Relaxed structures from a DFT study of the etch step (*Si)2SiF2 + HF(g) → (*Si)SiF3 + *SiH (HF breaking the Si-Si back bond; once the site has reacted with 1 HF) on Si0.5Ge0.5(100)-(2×1), with one H on each dimer atom

They can include metastable forms, forms that only their symmetry keeps from distorting, and reference structures, such as a clean host or a free molecule. Many lattices were held, and may come from another functional. Learned potentials proposed many of the starting structures, and made any amorphous part.

A slab (3 F, 28 Ge, 25 H and 28 Si atoms), relaxed in r2SCAN+rVV10 with the first 32 atoms held:
84
Lattice="11.0667 0 0 0 11.0667 0 0 0 25" pbc="T T F"
H 3.598 0.842 6.015
H 9.121 0.841 6.005
H 4.704 1.916 6.021
H 10.257 1.954 6.036
H 0.807 3.582 6.037
H 6.372 3.599 6.016
H 1.93 4.685 6.029
H 7.483 4.721 6.046
H 9.133 6.326 6.044
H 3.584 6.371 6
H 4.724 7.489 6.036
H 10.237 7.505 6.044
H 0.831 9.102 6.049
H 6.342 9.119 6.042
H 1.928 10.234 6.016
H 7.467 10.225 6.018
Ge 2.767 0 6.959
Ge 8.3 0 6.959
Si 0 2.767 6.959
Ge 5.533 2.767 6.959
Ge 2.767 5.533 6.959
Si 8.3 5.533 6.959
Si 0 8.3 6.959
Si 5.533 8.3 6.959
Si 1.383 1.383 8.343
Ge 6.917 1.383 8.343
Si 4.15 4.15 8.343
Ge 9.683 4.15 8.343
Si 1.383 6.917 8.343
Si 6.917 6.917 8.343
Ge 4.15 9.683 8.343
Ge 9.683 9.683 8.343
Si 2.729 2.789 9.678
Si 0.048 5.526 9.702
Ge 5.532 5.534 9.726
Ge 2.757 8.277 9.748
Si 8.278 8.291 9.688
Si 5.53 11.054 9.719
Ge 11.062 0.051 9.766
Ge 8.334 2.743 9.791
Ge 4.088 1.356 11.041
Ge 9.693 6.916 11.033
Si 1.363 4.123 11.097
Si 6.939 4.169 11.067
Si 1.397 9.706 11.06
Ge 6.91 9.666 11.124
Si 9.718 1.408 11.24
Ge 4.158 6.913 11.233
Ge 5.537 2.773 12.37
Si 8.285 5.544 12.375
Ge 0.038 8.353 12.429
Si 2.722 11.01 12.44
Si 0.038 2.806 12.566
Ge 2.699 5.463 12.595
Si 5.57 8.315 12.606
Ge 8.309 11.058 12.602
Si 1.43 1.343 13.841
Si 6.982 6.842 13.839
Si 4.128 9.73 13.849
Ge 6.838 1.445 13.939
Ge 4.227 4.089 13.942
Ge 9.632 4.247 13.884
Si 9.722 9.608 13.9
Ge 1.308 6.945 13.963
Si 10.953 0.108 15.122
Si 5.025 0.425 15.116
Ge 3.302 2.16 15.132
Si 6.066 5.082 15.112
Ge 8.777 7.783 15.134
Ge 7.774 3.329 15.183
Si 10.513 6.062 15.176
Ge 2.938 8.207 15.254
F 9.84 1.109 15.699
H 3.985 7.174 15.731
F 0.592 10.578 16.427
H 5.36 0.038 16.516
H 5.718 5.491 16.503
H 2.347 8.86 16.509
H 2.933 2.484 16.618
H 8.144 3.011 16.643
H 10.82 5.714 16.588
H 8.339 8.178 16.561
F 0.463 3.176 16.671
H 1.36 2.927 16.756

A slab (3 F, 28 Ge, 25 H and 28 Si atoms), relaxed in r2SCAN+rVV10 with the first 32 atoms held:
84
Lattice="11.0667 0 0 0 11.0667 0 0 0 25" pbc="T T F"
H 3.598 0.842 6.015
H 9.121 0.841 6.005
H 4.704 1.916 6.021
H 10.257 1.954 6.036
H 0.807 3.582 6.037
H 6.372 3.599 6.016
H 1.93 4.685 6.029
H 7.483 4.721 6.046
H 9.133 6.326 6.044
H 3.584 6.371 6
H 4.724 7.489 6.036
H 10.237 7.505 6.044
H 0.831 9.102 6.049
H 6.342 9.119 6.042
H 1.928 10.234 6.016
H 7.467 10.225 6.018
Ge 2.767 0 6.959
Ge 8.3 0 6.959
Si 0 2.767 6.959
Ge 5.533 2.767 6.959
Ge 2.767 5.533 6.959
Si 8.3 5.533 6.959
Si 0 8.3 6.959
Si 5.533 8.3 6.959
Si 1.383 1.383 8.343
Ge 6.917 1.383 8.343
Si 4.15 4.15 8.343
Ge 9.683 4.15 8.343
Si 1.383 6.917 8.343
Si 6.917 6.917 8.343
Ge 4.15 9.683 8.343
Ge 9.683 9.683 8.343
Si 2.73 2.787 9.677
Si 0.05 5.525 9.704
Ge 5.529 5.537 9.729
Ge 2.756 8.277 9.749
Si 8.281 8.289 9.687
Si 5.532 11.053 9.718
Ge 11.061 0.051 9.765
Ge 8.328 2.747 9.79
Ge 4.091 1.355 11.038
Ge 9.695 6.916 11.035
Si 1.368 4.123 11.098
Si 6.933 4.17 11.07
Si 1.396 9.708 11.061
Ge 6.909 9.661 11.121
Si 9.715 1.412 11.235
Ge 4.156 6.917 11.239
Ge 5.524 2.779 12.374
Si 8.284 5.545 12.372
Ge 0.038 8.357 12.432
Si 2.727 11.008 12.438
Ge 8.3 -0.001 12.594
Si 0.038 2.802 12.562
Ge 2.701 5.463 12.6
Si 5.57 8.321 12.612
Si 1.446 1.352 13.833
Si 6.98 6.838 13.841
Ge 6.822 1.44 13.935
Ge 9.636 4.25 13.879
Si 9.697 9.608 13.892
Si 4.13 9.739 13.86
Ge 4.21 4.075 13.958
Ge 1.31 6.95 13.968
Si 11.037 0.025 15.088
Si 5.002 0.447 15.127
Si 6.06 5.078 15.112
Ge 8.774 7.777 15.139
Ge 3.268 2.176 15.187
Ge 7.77 3.325 15.166
Si 10.518 6.064 15.179
Ge 2.994 8.156 15.249
H 4.065 7.083 15.562
F 10.027 1.02 15.903
F 0.756 10.376 16.285
H 5.367 0.041 16.515
H 5.744 5.475 16.514
H 10.697 2.431 16.584
H 2.862 2.509 16.633
H 8.15 2.994 16.626
H 10.829 5.72 16.59
H 8.337 8.178 16.564
H 2.509 8.699 16.597
F 0.199 3.156 16.739

A slab (3 F, 28 Ge, 25 H and 28 Si atoms), relaxed in r2SCAN+rVV10 with the first 32 atoms held:
84
Lattice="11.0667 0 0 0 11.0667 0 0 0 25" pbc="T T F"
H 3.598 0.842 6.015
H 9.121 0.841 6.005
H 4.704 1.916 6.021
H 10.257 1.954 6.036
H 0.807 3.582 6.037
H 6.372 3.599 6.016
H 1.93 4.685 6.029
H 7.483 4.721 6.046
H 9.133 6.326 6.044
H 3.584 6.371 6
H 4.724 7.489 6.036
H 10.237 7.505 6.044
H 0.831 9.102 6.049
H 6.342 9.119 6.042
H 1.928 10.234 6.016
H 7.467 10.225 6.018
Ge 2.767 0 6.959
Ge 8.3 0 6.959
Si 0 2.767 6.959
Ge 5.533 2.767 6.959
Ge 2.767 5.533 6.959
Si 8.3 5.533 6.959
Si 0 8.3 6.959
Si 5.533 8.3 6.959
Si 1.383 1.383 8.343
Ge 6.917 1.383 8.343
Si 4.15 4.15 8.343
Ge 9.683 4.15 8.343
Si 1.383 6.917 8.343
Si 6.917 6.917 8.343
Ge 4.15 9.683 8.343
Ge 9.683 9.683 8.343
Si 2.731 2.787 9.675
Si 0.048 5.53 9.705
Ge 5.533 5.533 9.727
Ge 2.756 8.275 9.747
Si 8.279 8.292 9.689
Si 5.535 11.053 9.718
Ge 11.059 0.049 9.766
Ge 8.329 2.743 9.79
Ge 4.098 1.36 11.035
Ge 9.696 6.926 11.041
Si 1.365 4.123 11.093
Si 6.932 4.163 11.07
Si 1.396 9.705 11.059
Ge 6.91 9.664 11.128
Si 9.707 1.399 11.238
Ge 4.163 6.917 11.233
Ge 5.534 2.769 12.384
Si 8.285 5.541 12.365
Ge 0.032 8.375 12.448
Si 2.738 11.004 12.422
Si 0.04 2.789 12.547
Ge 2.71 5.459 12.587
Si 5.57 8.322 12.615
Ge 8.295 11.059 12.619
Si 1.452 1.336 13.806
Si 6.976 6.827 13.836
Ge 9.624 4.222 13.861
Ge 1.322 6.947 13.949
Si 9.717 9.636 13.937
Si 4.128 9.742 13.859
Ge 6.818 1.434 13.965
Ge 4.214 4.079 13.952
Si 10.999 0.132 15.13
Si 4.983 0.451 15.144
Si 6.061 5.073 15.115
Si 10.546 6.017 15.148
Ge 8.808 7.736 15.105
Ge 3.253 2.182 15.163
Ge 7.771 3.32 15.186
Ge 2.95 8.198 15.254
F 10.043 1.261 15.749
H 4.004 7.158 15.7
F 0.636 10.54 16.407
H 5.295 0.053 16.542
H 5.731 5.491 16.508
H 2.366 8.819 16.529
H 2.805 2.527 16.599
H 8.156 3.018 16.646
H 10.854 5.642 16.557
H 8.369 8.065 16.57
H 8.076 9.705 16.732
F 7.973 10.631 16.66

A slab (3 F, 28 Ge, 25 H and 28 Si atoms), relaxed in r2SCAN+rVV10 with the first 32 atoms held:
84
Lattice="11.0667 0 0 0 11.0667 0 0 0 25" pbc="T T F"
H 3.598 0.842 6.015
H 9.121 0.841 6.005
H 4.704 1.916 6.021
H 10.257 1.954 6.036
H 0.807 3.582 6.037
H 6.372 3.599 6.016
H 1.93 4.685 6.029
H 7.483 4.721 6.046
H 9.133 6.326 6.044
H 3.584 6.371 6
H 4.724 7.489 6.036
H 10.237 7.505 6.044
H 0.831 9.102 6.049
H 6.342 9.119 6.042
H 1.928 10.234 6.016
H 7.467 10.225 6.018
Ge 2.767 0 6.959
Ge 8.3 0 6.959
Si 0 2.767 6.959
Ge 5.533 2.767 6.959
Ge 2.767 5.533 6.959
Si 8.3 5.533 6.959
Si 0 8.3 6.959
Si 5.533 8.3 6.959
Si 1.383 1.383 8.343
Ge 6.917 1.383 8.343
Si 4.15 4.15 8.343
Ge 9.683 4.15 8.343
Si 1.383 6.917 8.343
Si 6.917 6.917 8.343
Ge 4.15 9.683 8.343
Ge 9.683 9.683 8.343
Si 2.73 2.787 9.677
Si 0.05 5.525 9.703
Ge 5.529 5.537 9.729
Ge 2.756 8.276 9.75
Si 8.28 8.29 9.687
Si 5.532 11.053 9.718
Ge 11.06 0.051 9.766
Ge 8.328 2.747 9.79
Ge 4.093 1.357 11.039
Ge 9.696 6.918 11.034
Si 1.367 4.123 11.097
Si 6.933 4.17 11.071
Si 1.397 9.709 11.061
Ge 6.908 9.661 11.122
Si 9.713 1.41 11.235
Ge 4.156 6.916 11.24
Ge 5.526 2.779 12.377
Si 8.285 5.547 12.372
Ge 0.038 8.359 12.433
Si 2.728 11.009 12.437
Si 0.037 2.803 12.56
Ge 2.701 5.46 12.6
Si 5.57 8.321 12.613
Ge 8.298 11.065 12.597
Si 1.446 1.353 13.831
Si 6.982 6.84 13.842
Ge 6.822 1.44 13.94
Ge 9.636 4.251 13.878
Si 9.698 9.61 13.895
Si 4.129 9.739 13.861
Ge 4.211 4.076 13.96
Ge 1.311 6.95 13.966
Si 11.039 0.027 15.09
Si 5 0.447 15.13
Si 6.061 5.079 15.113
Ge 8.777 7.777 15.142
Ge 3.267 2.177 15.186
Ge 7.771 3.326 15.167
Si 10.521 6.063 15.179
Ge 2.993 8.154 15.249
H 4.067 7.083 15.559
F 10.029 1.025 15.901
F 0.76 10.382 16.288
H 5.361 0.044 16.52
H 5.742 5.479 16.513
H 10.689 2.419 16.634
H 2.857 2.514 16.63
H 8.157 2.998 16.625
H 10.835 5.714 16.587
H 8.341 8.176 16.568
H 2.509 8.696 16.597
F 0.175 3.148 16.82
